Relaxed structures from a DFT study of N on O's site in amorphous In-Ga-Zn oxide (In:Ga:Zn = 2:1:2)

They can include metastable forms and reference structures, such as a clean host or a free molecule. Learned potentials proposed many of the starting structures, and made any amorphous part.

A periodic cell (Ga14In28NO90Zn28, charge +1), relaxed in r2SCAN:
161
Lattice="12.7405 0 0 0 12.7405 0 0 0 12.7405" pbc="T T T"
O 5.972 7.335 0.058
Ga 3.17 1.496 0.293
Ga 8.036 11.8 0.316
O 2.195 12.624 0.397
O 1.336 9.503 0.689
O 11.916 11.974 0.681
O 3.143 3.335 0.785
In 1.651 4.855 0.759
In 11.046 5.371 0.775
Zn 4.21 7.803 0.82
O 12.712 3.493 0.872
O 9.794 7.204 1.034
O 0.295 6.467 1.06
Ga 8.274 2.534 1.211
O 7.699 0.592 1.307
O 10.073 1.851 1.312
In 4.882 4.476 1.349
In 7.788 6.452 1.304
O 3.393 6.101 1.375
O 9.346 10.935 1.38
O 9.006 4.414 1.574
O 6.375 2.827 1.832
In 5.72 0.77 1.957
In 0.191 10.672 2.04
O 7.607 8.476 2.066
In 9.624 8.976 2.192
In 10.215 0.024 2.251
O 3.585 1.205 2.315
O 6.425 5.499 2.487
O 4.438 8.646 2.541
O 11.743 8.972 2.508
O 11.363 5.084 2.843
Zn 0.003 7.145 2.838
In 12.606 3.37 3
O 1.698 4.445 3.045
O 5.144 11.787 3.02
Zn 3.212 12.248 3.203
Ga 9.749 4.102 3.329
O 4.494 4.064 3.434
In 6.214 9.208 3.386
O 1.887 10.86 3.379
O 11.675 11.765 3.395
Ga 6.569 3.878 3.458
In 3.132 5.986 3.498
Zn 2.86 9.119 3.485
In 2.89 2.725 3.561
O 8.243 2.983 3.661
O 1.751 7.548 3.731
O 10.924 2.661 4.011
O 9.013 12.738 3.963
O 0.992 1.84 4.065
Zn 12.71 0.261 4.259
O 9.544 9.112 4.349
Zn 11.491 9.163 4.544
Zn 8.953 10.981 4.649
O 9.411 5.408 4.684
O 12.077 7.195 4.655
O 6.984 10.581 4.75
O 6.146 1.393 4.851
O 6.561 7.887 5.082
In 5.518 12.127 5.116
In 8.3 1.461 5.18
O 6.49 4.226 5.3
O 3.321 12.586 5.297
Ga 10.993 5.989 5.44
O 3.725 6.122 5.442
O 3.367 9.284 5.459
Zn 0.949 7.721 5.62
O 3.038 2.923 5.729
O 0.164 9.658 5.735
In 1.997 10.892 5.697
Zn 11.205 2.831 5.898
In 8.521 7.937 5.896
Zn 8.324 4.51 6.049
In 5.737 6.126 6.006
O 0.509 12.433 6.029
In 5.114 2.722 6.145
O 11.915 4.659 6.275
O 10.032 11.215 6.334
In 1.693 1.43 6.446
O 9.302 2.862 6.508
Zn 6.097 9.392 6.543
Zn 2.931 4.883 6.703
O 10.294 7.217 6.654
O 7.811 0.214 7.01
O 7.692 6.142 6.987
Ga 3.285 8.272 6.992
O 5.506 11.142 6.969
In 11.929 11.027 7.133
O 12.577 2.303 7.203
O 1.835 7.186 7.244
O 7.943 9.436 7.329
O 4.813 4.511 7.371
O 5.059 7.755 7.361
Ga 8.55 11.253 7.402
O 5.006 1.185 7.639
Ga 0.034 4.21 7.866
N 2.327 10.742 7.909
In 4.019 12.037 8.033
O 7.056 2.928 8.199
O 1.823 4.514 8.176
Ga 6.719 1.064 8.274
O 2.276 0.848 8.369
In 11.155 7.635 8.444
O 3.023 9.511 8.436
Zn 9.013 2.938 8.471
O 11.855 9.493 8.568
Zn 8.271 6.092 8.839
O 12.219 12.215 8.834
Ga 5.719 4.034 8.875
O 12.297 5.973 8.852
Ga 5.31 7.31 9.135
In 11.806 1.428 9.169
O 8.8 11.16 9.199
Zn 1.394 11.967 9.153
O 9.732 1.383 9.343
In 1.645 6.292 9.398
O 12.26 3.465 9.536
O 6.325 5.723 9.503
O 9.325 7.604 9.489
Zn 8.152 9.301 9.498
O 9.242 4.54 9.589
Zn 3.499 1.464 9.758
O 3.653 6.953 9.798
O 6.266 8.651 9.886
O 6.992 0.54 10.024
O 4.808 2.964 10.043
Ga 8.796 0.004 10.129
O 4.062 12.288 10.137
Zn 12.653 9.859 10.222
Zn 11.287 5.008 10.325
Zn 3.041 8.755 10.304
O 1.177 8.123 10.547
O 1.127 11.2 10.935
Zn 0.854 3.073 10.988
Zn 5.582 12.473 11.232
O 12.382 1.474 11.294
O 2.52 2.104 11.309
Zn 3.504 3.962 11.282
O 1.762 4.89 11.27
Ga 8.825 4.235 11.419
Zn 6.269 5.976 11.47
O 11.412 6.521 11.617
In 9.694 7.747 11.629
O 8.377 9.322 11.607
Zn 5.992 2.595 11.686
O 11.362 9.308 11.713
O 9.318 12.293 11.806
O 10.57 3.994 11.938
O 8.206 5.925 11.908
In 6.308 9.209 11.922
O 4.001 9.26 11.99
O 7.856 2.844 12.082
O 5.264 4.47 12.075
Zn 0.446 12.708 12.133
Zn 10.621 10.944 12.349
In 0.183 7.998 12.4
In 2.638 10.774 12.353
O 6.392 11.221 12.489
O 5.007 1.135 12.614
Zn 11.303 2.308 12.669

A periodic cell (Ga14In28NO90Zn28, charge +1), relaxed in HSE06:
161
Lattice="12.7405 0 0 0 12.7405 0 0 0 12.7405" pbc="T T T"
O 5.976 7.361 0.05
Ga 3.165 1.494 0.275
Ga 8.03 11.788 0.314
O 2.21 12.609 0.38
O 3.158 3.357 0.712
O 1.292 9.481 0.702
O 11.932 11.94 0.662
In 1.653 4.854 0.757
In 11.046 5.383 0.777
Zn 4.229 7.794 0.841
O -0.001 3.472 0.879
O 0.298 6.461 1.048
O 9.797 7.203 1.035
Ga 8.278 2.523 1.198
O 7.691 0.577 1.3
O 10.063 1.825 1.316
In 7.805 6.427 1.309
In 4.88 4.466 1.353
O 3.401 6.092 1.393
O 9.331 10.919 1.391
O 9.004 4.397 1.587
O 6.395 2.814 1.84
In 5.705 0.789 1.916
O 7.633 8.415 2.104
In 0.164 10.668 2.051
In 9.624 8.962 2.209
In 10.171 0.015 2.265
O 3.551 1.241 2.282
O 6.427 5.482 2.47
O 4.451 8.689 2.537
O 11.728 8.974 2.534
O 11.369 5.076 2.819
Zn 0.009 7.151 2.834
In 12.611 3.371 2.99
O 1.709 4.425 3.029
O 5.125 11.861 2.992
Zn 3.192 12.27 3.179
Ga 9.759 4.099 3.334
O 4.494 4.034 3.414
In 6.235 9.128 3.399
O 1.874 10.863 3.357
O 11.668 11.808 3.361
Ga 6.569 3.874 3.459
In 3.121 5.958 3.498
Zn 2.856 9.12 3.481
In 2.885 2.715 3.58
O 8.242 3.006 3.714
O 1.765 7.531 3.712
O 9.004 0 3.99
O 10.942 2.685 4.017
O 0.986 1.854 4.064
Zn 12.7 0.273 4.267
O 9.529 9.107 4.362
Zn 11.477 9.132 4.572
O 9.439 5.407 4.688
O 12.096 7.181 4.665
O 6.949 10.565 4.704
Zn 8.925 10.975 4.666
O 6.151 1.393 4.896
O 6.575 7.867 5.101
In 5.504 12.131 5.067
In 8.286 1.461 5.197
O 6.466 4.236 5.299
O 3.316 12.578 5.268
O 3.748 6.088 5.417
Ga 10.999 6 5.461
O 3.309 9.267 5.461
Zn 0.978 7.745 5.604
O 3.036 2.908 5.732
O 0.162 9.674 5.736
In 1.997 10.907 5.696
Zn 11.188 2.855 5.911
In 8.521 7.939 5.921
Zn 8.315 4.504 6.017
In 5.738 6.124 6.02
O 0.511 12.441 6.025
In 5.103 2.728 6.149
O 11.894 4.671 6.316
O 10.044 11.208 6.342
In 1.669 1.443 6.452
O 9.289 2.858 6.517
Zn 6.104 9.414 6.538
Zn 2.935 4.902 6.718
O 10.304 7.246 6.656
O 5.478 11.16 6.911
O 7.828 0.216 7.034
O 7.7 6.138 6.988
Ga 3.278 8.288 7.01
In 11.939 11.03 7.138
O 12.573 2.312 7.212
O 1.854 7.17 7.23
O 7.943 9.456 7.317
O 4.818 4.511 7.376
O 5.053 7.767 7.353
Ga 8.576 11.265 7.418
O 5.019 1.211 7.643
Ga 0.032 4.213 7.883
N 2.354 10.756 7.896
In 4.026 12.067 7.996
O 7.062 2.935 8.233
O 1.814 4.53 8.183
O 2.291 0.858 8.342
Ga 6.725 1.074 8.278
In 11.156 7.64 8.449
O 2.99 9.532 8.423
Zn 9.016 2.93 8.487
O 11.866 9.489 8.56
Zn 8.274 6.081 8.845
O 12.244 12.231 8.816
Ga 5.721 4.044 8.881
O 12.298 5.989 8.869
Ga 5.304 7.32 9.125
Zn 1.42 11.973 9.144
In 11.811 1.426 9.182
O 8.817 11.155 9.208
O 9.749 1.372 9.349
In 1.645 6.29 9.406
O 12.259 3.463 9.543
O 6.316 5.74 9.505
O 9.333 7.599 9.489
Zn 8.156 9.301 9.508
O 9.246 4.537 9.611
Zn 3.517 1.478 9.739
O 3.642 6.976 9.77
O 6.252 8.664 9.872
O 7.012 0.538 10.017
Ga 8.805 0 10.133
O 4.809 2.99 10.053
O 4.105 12.321 10.075
Zn 12.656 9.847 10.223
Zn 11.283 5.008 10.33
Zn 3.027 8.767 10.299
O 1.172 8.106 10.557
O 1.151 11.179 10.923
Zn 0.861 3.069 10.992
Zn 5.588 12.473 11.214
O 12.381 1.468 11.297
O 2.514 2.082 11.293
Zn 3.506 3.95 11.315
O 1.764 4.892 11.275
Ga 8.837 4.236 11.438
Zn 6.276 5.985 11.479
O 11.394 6.519 11.627
In 9.688 7.743 11.633
O 8.359 9.29 11.605
Zn 5.995 2.611 11.688
O 11.357 9.292 11.706
O 9.308 12.268 11.806
O 8.209 5.919 11.926
In 6.289 9.213 11.897
O 10.577 4 11.964
O 3.977 9.275 11.987
O 7.865 2.845 12.083
O 5.287 4.479 12.093
Zn 0.454 12.693 12.122
In 0.168 7.984 12.391
In 2.594 10.738 12.397
Zn 10.621 10.932 12.359
O 6.397 11.21 12.464
O 5.006 1.141 12.6
Zn 11.314 2.308 12.687

A periodic cell (Ga14In28O91Zn28), relaxed in r2SCAN:
161
Lattice="12.7405 0 0 0 12.7405 0 0 0 12.7405" pbc="T T T"
O 5.963 7.287 0.095
Ga 3.233 1.49 0.341
Ga 8.074 11.729 0.27
O 2.215 12.634 0.364
O 1.344 9.622 0.556
O 11.901 11.995 0.64
In 1.643 4.838 0.659
In 11.042 5.385 0.805
O 12.593 3.681 0.851
Zn 4.219 7.794 0.91
O 3.037 3.262 1.019
O 9.748 7.197 1.039
O 0.36 6.505 1.089
Ga 8.318 2.549 1.153
O 7.798 0.543 1.264
O 10.111 1.872 1.25
In 7.736 6.453 1.316
O 9.381 10.907 1.345
In 4.835 4.406 1.402
O 3.386 6.066 1.378
O 9.027 4.408 1.602
O 6.454 2.77 1.848
In 5.834 0.687 1.938
In 0.208 10.699 1.981
O 7.585 8.511 2.067
In 10.192 0.036 2.195
In 9.628 8.97 2.184
O 3.757 1.105 2.277
O 6.398 5.447 2.498
O 11.766 8.976 2.467
O 4.425 8.576 2.664
O 11.346 5.209 2.912
Zn 12.734 7.132 2.888
In 12.589 3.466 2.961
O 5.299 11.61 2.954
Zn 3.317 12.123 3.027
O 1.68 4.461 3.137
In 6.205 9.359 3.342
O 1.9 10.834 3.302
O 11.649 11.758 3.349
O 0.964 1.754 3.415
Ga 9.724 4.149 3.363
In 2.854 2.625 3.49
Ga 6.533 3.828 3.494
O 4.5 3.921 3.471
In 3.062 5.986 3.486
Zn 2.869 9.13 3.6
O 8.233 3.034 3.785
O 1.74 7.583 3.778
O 8.996 0.033 3.937
O 10.924 2.727 3.99
Zn 12.649 0.394 4.113
O 9.559 9.134 4.33
Zn 11.527 9.26 4.5
Zn 8.972 11.009 4.618
O 9.366 5.497 4.684
O 12.099 7.311 4.733
O 7.016 10.597 4.834
O 6.109 1.34 4.971
O 6.504 7.902 5.042
O 3.416 12.539 5
In 8.257 1.436 5.221
In 5.474 12.066 5.153
O 6.411 4.206 5.332
O 3.646 6.015 5.421
Ga 10.984 6.061 5.413
In 1.93 11.138 5.569
Zn 1.012 7.865 5.673
O 3.15 9.402 5.65
O 0.172 9.828 5.72
O 2.912 2.724 5.778
In 8.486 7.891 5.819
Zn 11.157 2.857 5.876
O 0.379 12.648 5.884
Zn 8.267 4.502 5.994
In 5.654 6.114 5.968
In 5.024 2.635 6.21
O 11.856 4.702 6.244
O 9.965 11.248 6.329
O 9.258 2.857 6.496
Zn 6.1 9.301 6.527
Zn 2.87 4.735 6.617
O 10.234 7.218 6.671
In 1.656 1.331 6.86
O 7.623 6.135 6.95
O 7.686 0.139 7.024
O 5.47 11.031 7.009
In 11.88 11.145 7.084
O 12.466 2.352 7.205
Ga 3.248 8.478 7.248
O 4.999 7.699 7.348
O 7.933 9.356 7.323
O 4.721 4.437 7.372
O 1.787 7.398 7.388
Ga 8.465 11.185 7.37
O 2.227 11.939 7.578
Ga 12.685 4.26 7.841
O 4.728 0.999 7.876
O 6.898 2.782 8.03
O 1.739 4.57 8.093
Ga 6.531 0.934 8.267
Zn 8.858 2.874 8.418
In 11.15 7.701 8.411
In 4.065 11.441 8.394
O 11.929 9.54 8.495
Ga 5.743 4.032 8.82
Zn 8.266 6.107 8.78
O 3.421 9.482 8.795
O 12.128 12.309 8.764
O 12.265 6.028 8.866
O 1.762 1.505 8.97
Ga 5.275 7.277 9.123
In 11.698 1.512 9.166
O 8.751 11.105 9.168
O 9.632 1.375 9.337
Zn 1.287 12.322 9.263
In 1.647 6.308 9.357
O 12.23 3.523 9.527
O 9.045 4.468 9.504
O 6.324 5.699 9.482
O 9.341 7.584 9.495
Zn 8.134 9.248 9.497
Zn 3.615 1.419 9.697
O 3.702 6.754 9.907
O 6.274 8.572 9.916
O 6.919 0.439 10.007
O 4.9 2.983 10.038
Ga 8.746 12.693 10.082
Zn 12.738 9.814 10.169
Zn 11.471 5.049 10.443
O 3.937 12.134 10.371
Zn 3.144 8.566 10.487
Zn 1.107 2.848 10.573
O 1.22 8.106 10.578
O 1.096 11.259 10.84
Zn 3.552 4.03 11.157
O 1.776 4.835 11.183
O 12.426 1.504 11.258
Ga 8.801 4.254 11.336
Zn 5.587 12.469 11.307
O 2.754 2.15 11.371
Zn 6.237 5.94 11.466
In 9.695 7.731 11.631
O 8.373 9.305 11.615
O 11.376 9.299 11.644
Zn 5.995 2.615 11.702
O 11.445 6.55 11.691
O 9.32 12.245 11.742
O 10.528 4.045 11.892
O 8.179 5.925 11.903
In 6.312 9.157 11.953
O 7.86 2.861 12.057
O 5.215 4.452 12.132
O 4.047 9.238 12.111
Zn 0.453 0.008 12.155
In 2.704 10.859 12.156
Zn 10.667 10.94 12.283
In 0.204 8.041 12.438
O 6.403 11.177 12.514
O 5.086 1.128 12.63
Zn 11.362 2.389 12.607

A periodic cell (Ga14In28NO90Zn28, net moment 1 μB), relaxed in r2SCAN:
161
Lattice="12.7405 0 0 0 12.7405 0 0 0 12.7405" pbc="T T T"
O 5.999 7.234 0.087
Ga 3.252 1.422 0.274
Ga 8.099 11.685 0.277
O 2.213 12.609 0.356
O 1.344 9.605 0.571
In 1.662 4.808 0.685
O 11.895 12.008 0.687
O 12.615 3.645 0.795
In 11.043 5.372 0.758
O 3.057 3.178 1.017
O 9.734 7.183 1.036
Zn 4.278 7.728 0.951
Ga 8.331 2.519 1.117
O 0.361 6.472 1.053
O 7.828 0.519 1.265
O 10.123 1.869 1.279
In 7.719 6.459 1.293
In 4.865 4.293 1.383
O 3.444 5.977 1.367
O 9.398 10.901 1.376
O 9.005 4.399 1.599
O 6.485 2.739 1.816
In 5.854 0.634 1.882
In 0.209 10.688 1.991
O 7.576 8.522 2.071
In 10.195 0.031 2.239
O 3.795 1.011 2.232
In 9.62 8.96 2.188
O 6.361 5.424 2.447
O 11.758 8.949 2.437
O 4.482 8.561 2.681
O 11.372 5.194 2.848
In 12.572 3.417 2.899
Zn 12.693 7.096 2.855
O 1.688 4.417 3.04
O 5.353 11.587 2.989
Zn 3.368 12.064 3.056
O 0.912 1.669 3.267
In 2.801 2.537 3.338
Ga 9.754 4.152 3.346
In 6.235 9.465 3.337
O 1.908 10.817 3.308
Ga 6.658 3.84 3.41
In 3.025 5.976 3.435
O 11.644 11.718 3.393
O 4.579 3.699 3.543
Zn 2.866 9.11 3.484
O 1.732 7.566 3.643
O 8.28 3.003 3.775
O 9.018 0.076 3.998
O 10.945 2.752 4
Zn 12.7 0.325 4.139
O 9.576 9.167 4.333
Zn 11.536 9.256 4.477
O 9.437 5.498 4.673
O 12.16 7.306 4.727
Zn 9.023 11.05 4.677
O 7.058 10.661 4.889
O 6.582 7.982 5.027
O 3.441 12.468 5.02
O 6.071 1.406 5.083
O 6.528 4.357 5.225
In 8.208 1.457 5.275
O 3.764 5.996 5.29
In 5.501 12.109 5.253
Ga 11.033 6.088 5.428
O 2.815 2.669 5.567
Zn 1.111 7.949 5.597
O 2.964 9.174 5.605
In 1.983 11.074 5.601
In 4.876 3.024 5.692
O 0.149 9.836 5.682
In 8.545 7.962 5.846
Zn 11.118 2.907 5.88
In 5.75 6.216 5.888
O 0.488 12.682 5.923
Zn 8.339 4.559 6.011
O 11.874 4.723 6.271
O 10.02 11.274 6.392
O 9.236 2.879 6.52
Zn 6.159 9.328 6.524
O 10.289 7.263 6.662
In 1.58 1.533 6.776
Zn 2.85 5.294 6.807
O 7.688 6.185 6.942
O 5.25 10.897 6.961
O 7.589 0.098 7.053
In 11.975 11.121 7.124
O 12.402 2.386 7.224
O 4.709 4.5 7.24
O 1.942 7.165 7.319
O 5.042 7.653 7.329
Ga 3.293 8.432 7.253
O 7.964 9.393 7.363
Ga 8.517 11.221 7.42
N 2.01 11.308 7.749
Ga 12.696 4.272 7.868
O 6.882 2.752 8.066
O 1.77 4.507 8.133
O 4.655 0.663 8.226
Ga 6.457 0.933 8.315
Zn 8.823 2.887 8.447
In 11.142 7.689 8.443
O 11.997 9.487 8.506
In 4.004 11.324 8.53
Ga 5.699 4.038 8.694
O 1.747 1.33 8.833
Zn 8.248 6.122 8.802
O 12.001 12.292 8.821
O 12.274 6.013 8.87
O 3.527 9.261 8.872
Ga 5.257 7.273 9.126
In 11.699 1.514 9.186
O 8.697 11.146 9.226
Zn 1.193 12.208 9.244
O 9.627 1.42 9.38
O 6.326 5.672 9.433
O 9.14 4.507 9.504
In 1.627 6.242 9.458
O 9.33 7.603 9.502
Zn 8.116 9.271 9.527
Zn 3.547 1.479 9.621
O 12.269 3.516 9.564
O 4.84 3.041 9.945
O 3.729 6.618 9.943
O 6.288 8.522 9.949
Ga 8.74 0.003 10.132
O 6.921 0.52 10.092
Zn 12.727 9.8 10.198
Zn 11.34 5.026 10.381
O 1.233 8.052 10.612
Zn 3.173 8.434 10.596
O 3.956 11.747 10.602
Zn 1.044 2.892 10.736
O 1.026 11.244 10.905
Zn 3.578 4.062 11.102
O 1.788 4.807 11.231
O 12.429 1.486 11.277
O 2.743 2.119 11.304
Ga 8.792 4.24 11.33
Zn 5.595 12.406 11.303
Zn 6.229 5.896 11.432
Zn 6.009 2.56 11.56
In 9.677 7.736 11.638
O 8.356 9.315 11.643
O 11.413 6.533 11.654
O 11.362 9.287 11.666
O 9.344 12.248 11.77
O 10.513 4.007 11.897
O 8.177 5.909 11.876
O 7.861 2.833 12.022
In 6.288 9.14 11.981
O 5.237 4.388 12.109
In 2.717 10.814 12.139
O 4.048 9.119 12.197
Zn 0.456 12.727 12.183
Zn 10.698 10.951 12.303
In 0.187 8.037 12.457
O 5.101 1.122 12.577
Zn 11.342 2.351 12.611
O 6.408 11.154 12.585

A periodic cell (Ga14In28NO90Zn28, net moment 1 μB), relaxed in HSE06:
161
Lattice="12.7405 0 0 0 12.7405 0 0 0 12.7405" pbc="T T T"
O 6.001 7.258 0.085
Ga 3.248 1.425 0.257
Ga 8.092 11.685 0.286
O 2.225 12.607 0.326
O 1.324 9.608 0.549
In 1.663 4.818 0.696
O 11.903 11.976 0.674
O 12.621 3.651 0.792
In 11.037 5.373 0.755
O 3.059 3.189 0.998
O 0.372 6.48 1.04
O 9.715 7.186 1.042
Zn 4.283 7.737 0.966
Ga 8.336 2.507 1.115
O 7.807 0.511 1.263
O 10.115 1.827 1.277
In 7.704 6.49 1.287
In 4.859 4.293 1.392
O 3.45 5.978 1.398
O 9.386 10.893 1.387
O 9.02 4.365 1.611
O 6.497 2.729 1.829
In 5.838 0.646 1.866
In 0.203 10.672 1.984
O 7.583 8.518 2.107
In 10.188 0.011 2.247
O 3.782 1.017 2.216
In 9.617 8.955 2.202
O 6.376 5.412 2.417
O 11.748 8.947 2.449
O 4.489 8.617 2.674
O 11.384 5.206 2.822
In 12.573 3.423 2.885
Zn 12.686 7.088 2.854
O 1.687 4.408 3.032
O 5.367 11.618 2.978
Zn 3.374 12.056 3.042
O 0.908 1.687 3.257
In 2.796 2.53 3.323
Ga 9.765 4.157 3.348
In 6.239 9.48 3.336
O 1.9 10.81 3.291
Ga 6.673 3.848 3.399
In 3.006 5.956 3.45
O 11.655 11.734 3.364
O 4.575 3.685 3.525
Zn 2.858 9.101 3.492
O 1.734 7.548 3.643
O 8.281 3.028 3.823
O 9.033 0.091 4.014
O 10.964 2.792 4.008
Zn 12.723 0.32 4.126
O 9.569 9.17 4.339
Zn 11.531 9.237 4.487
O 9.461 5.498 4.673
O 12.168 7.298 4.739
Zn 9.012 11.059 4.691
O 7.042 10.675 4.876
O 6.591 7.993 5.035
O 3.442 12.435 4.999
O 6.069 1.409 5.138
O 6.505 4.382 5.204
In 5.49 12.117 5.246
In 8.199 1.457 5.285
O 3.784 5.968 5.278
O 2.823 2.632 5.543
Ga 11.031 6.101 5.452
Zn 1.114 7.955 5.6
O 2.944 9.168 5.607
In 1.984 11.071 5.597
In 4.865 3.044 5.662
O 0.145 9.848 5.684
Zn 11.1 2.937 5.897
In 5.759 6.233 5.878
In 8.541 7.976 5.858
O 0.505 12.682 5.91
Zn 8.327 4.553 5.976
O 11.851 4.742 6.314
O 10.025 11.264 6.399
O 9.222 2.875 6.529
Zn 6.163 9.346 6.521
O 10.288 7.295 6.662
In 1.564 1.54 6.754
Zn 2.875 5.324 6.839
O 7.694 6.185 6.931
O 5.236 10.905 6.945
O 7.613 0.1 7.071
In 11.973 11.117 7.121
O 12.409 2.399 7.224
O 4.711 4.476 7.236
O 1.952 7.167 7.319
O 5.035 7.644 7.319
Ga 3.293 8.438 7.253
O 7.963 9.406 7.358
Ga 8.533 11.226 7.435
N 2.038 11.301 7.736
Ga 12.703 4.275 7.884
O 6.892 2.748 8.104
O 1.766 4.532 8.148
O 4.677 0.643 8.256
Ga 6.469 0.929 8.322
In 11.139 7.692 8.445
Zn 8.831 2.876 8.465
O 11.986 9.486 8.503
In 4.016 11.319 8.533
Ga 5.701 4.035 8.692
O 1.767 1.322 8.789
Zn 8.245 6.11 8.798
O 12.018 12.312 8.785
O 12.271 6.029 8.888
O 3.547 9.255 8.864
Ga 5.248 7.271 9.113
In 11.711 1.517 9.189
O 8.721 11.137 9.232
Zn 1.201 12.213 9.223
O 9.648 1.407 9.39
O 6.316 5.674 9.428
O 9.142 4.505 9.526
In 1.619 6.242 9.473
O 9.338 7.59 9.503
Zn 8.122 9.263 9.534
Zn 3.542 1.525 9.585
O 12.264 3.517 9.568
O 3.722 6.617 9.928
O 6.28 8.514 9.939
O 4.841 3.058 9.952
O 6.938 0.497 10.09
Ga 8.75 12.733 10.136
Zn 12.726 9.79 10.197
Zn 11.309 5.025 10.373
O 1.23 8.042 10.613
Zn 3.174 8.428 10.584
O 3.977 11.69 10.603
Zn 1.023 2.916 10.783
O 1.035 11.239 10.882
Zn 3.575 4.06 11.119
O 12.429 1.484 11.279
O 2.736 2.129 11.292
O 1.787 4.819 11.252
Zn 5.596 12.399 11.298
Ga 8.789 4.242 11.351
Zn 6.225 5.901 11.436
Zn 6.003 2.572 11.573
In 9.673 7.728 11.641
O 8.34 9.277 11.638
O 11.392 6.525 11.669
O 11.361 9.27 11.663
O 9.333 12.223 11.773
O 10.507 4.007 11.911
O 8.167 5.903 11.893
O 7.859 2.836 12.03
In 6.269 9.144 11.952
O 5.234 4.398 12.126
In 2.71 10.809 12.127
O 4.032 9.116 12.194
Zn 0.455 12.708 12.172
Zn 10.689 10.932 12.311
In 0.185 8.031 12.447
O 5.095 1.122 12.568
Zn 11.336 2.351 12.62
O 6.418 11.136 12.57

A periodic cell (Ga14In28NO90Zn28, charge -1), relaxed in r2SCAN:
161
Lattice="12.7405 0 0 0 12.7405 0 0 0 12.7405" pbc="T T T"
Ga 3.238 1.394 0.227
O 6.038 7.262 0.155
Ga 8.137 11.72 0.257
O 2.236 12.547 0.4
O 1.331 9.591 0.551
O 12.638 3.602 0.708
In 1.682 4.789 0.683
In 11.047 5.363 0.705
O 11.951 12.032 0.67
O 3.083 3.155 0.987
O 0.354 6.447 1.018
O 9.753 7.194 1.034
Ga 8.309 2.533 1.091
Zn 4.333 7.715 1.059
O 7.835 0.557 1.24
O 10.123 1.897 1.272
In 4.884 4.307 1.327
In 7.738 6.477 1.307
O 3.453 5.968 1.375
O 9.432 10.945 1.368
O 8.977 4.398 1.576
O 6.462 2.754 1.816
In 5.856 0.631 1.859
In 0.249 10.7 1.987
O 7.603 8.567 2.074
In 10.233 0.064 2.238
O 3.805 0.978 2.226
In 9.647 8.988 2.163
O 6.362 5.443 2.439
O 11.79 8.94 2.416
O 4.525 8.632 2.727
In 12.544 3.345 2.812
O 11.371 5.135 2.772
Zn 0.008 7.075 2.819
O 1.647 4.381 2.98
O 5.399 11.613 3.015
Zn 3.41 12.034 3.094
O 0.903 1.62 3.213
In 2.794 2.516 3.257
Ga 9.761 4.142 3.314
O 1.926 10.805 3.331
Ga 6.656 3.869 3.396
In 6.285 9.512 3.376
O 11.649 11.712 3.375
O 4.53 3.765 3.502
In 3.041 5.872 3.45
O 1.789 7.512 3.595
Zn 2.908 9.085 3.58
O 8.273 3.021 3.766
O 9.057 0.12 3.994
O 10.947 2.74 3.992
Zn 12.739 0.279 4.143
O 9.588 9.185 4.304
Zn 11.544 9.178 4.461
O 9.462 5.489 4.633
Zn 9.068 11.082 4.642
O 12.225 7.238 4.689
O 7.12 10.721 4.914
O 6.572 8.018 5.017
O 6.046 1.446 5.085
O 3.483 12.416 5.068
O 6.518 4.374 5.21
In 8.184 1.476 5.263
O 3.768 5.965 5.298
In 5.55 12.122 5.315
Ga 11.021 6.108 5.42
O 2.805 2.611 5.457
In 4.825 3.082 5.645
Zn 1.171 7.921 5.552
In 1.987 11.06 5.647
O 2.892 9.101 5.654
O 0.104 9.812 5.682
In 8.51 8.033 5.85
Zn 11.106 2.916 5.873
In 5.763 6.233 5.903
O 0.499 12.626 5.93
Zn 8.355 4.565 5.98
O 11.787 4.737 6.324
O 9.921 11.241 6.415
O 9.222 2.878 6.516
O 10.328 7.399 6.565
Zn 5.973 9.199 6.635
In 1.603 1.508 6.692
Zn 2.912 5.54 6.92
O 7.758 6.191 6.898
O 7.543 0.127 7.038
O 5.388 10.928 7.068
In 11.865 11.032 7.1
O 12.446 2.393 7.178
O 4.679 4.47 7.239
O 5.072 7.581 7.311
O 7.861 9.356 7.401
Ga 8.361 11.184 7.383
O 1.838 7.32 7.483
Ga 2.73 8.953 7.582
N 2.167 10.788 7.789
Ga 12.713 4.258 7.857
O 1.769 4.607 8.106
O 6.894 2.76 8.153
O 4.647 0.658 8.326
Ga 6.446 0.95 8.341
In 11.08 7.661 8.425
Zn 8.857 2.87 8.461
O 11.931 9.456 8.539
In 4.081 11.299 8.612
O 1.767 1.156 8.702
Ga 5.684 4.055 8.696
Zn 8.159 6.13 8.799
O 12.085 12.222 8.758
O 12.197 5.989 8.868
Zn 1.291 11.996 9.043
Ga 5.096 7.436 9.107
O 3.855 9.012 9.103
In 11.83 1.456 9.152
O 8.646 11.134 9.192
O 9.722 1.382 9.317
O 6.289 5.679 9.4
O 9.145 4.52 9.502
In 1.513 6.277 9.475
O 9.29 7.592 9.494
Zn 8.079 9.258 9.546
Zn 3.462 1.578 9.607
O 12.32 3.492 9.558
O 4.705 3.148 9.957
O 3.693 6.471 10.026
O 6.972 0.523 10.091
O 6.375 8.308 10.114
Ga 8.786 12.735 10.08
Zn 12.693 9.848 10.201
Zn 11.249 4.975 10.32
O 1.235 8.059 10.638
O 4.072 11.609 10.672
Zn 3.166 8.295 10.806
Zn 1.021 2.954 10.888
Zn 3.689 4.593 10.903
O 1.087 11.238 10.855
O 1.779 4.825 11.247
O 12.406 1.454 11.258
O 2.593 1.929 11.292
Ga 8.749 4.258 11.325
Zn 5.646 12.451 11.307
Zn 6.293 6.085 11.351
Zn 5.908 2.672 11.553
O 11.394 6.524 11.615
In 9.664 7.744 11.626
O 11.353 9.303 11.666
O 8.376 9.358 11.673
O 9.378 12.268 11.738
O 10.478 3.986 11.876
O 8.209 5.946 11.874
O 7.798 2.864 12.007
O 5.282 4.537 12.069
In 6.307 9.174 12.059
In 2.739 10.781 12.146
Zn 0.531 12.725 12.124
O 4.069 9.085 12.308
Zn 10.734 10.983 12.316
In 0.147 8.042 12.465
O 5.099 1.163 12.551
Zn 11.302 2.315 12.556
O 6.431 11.197 12.629
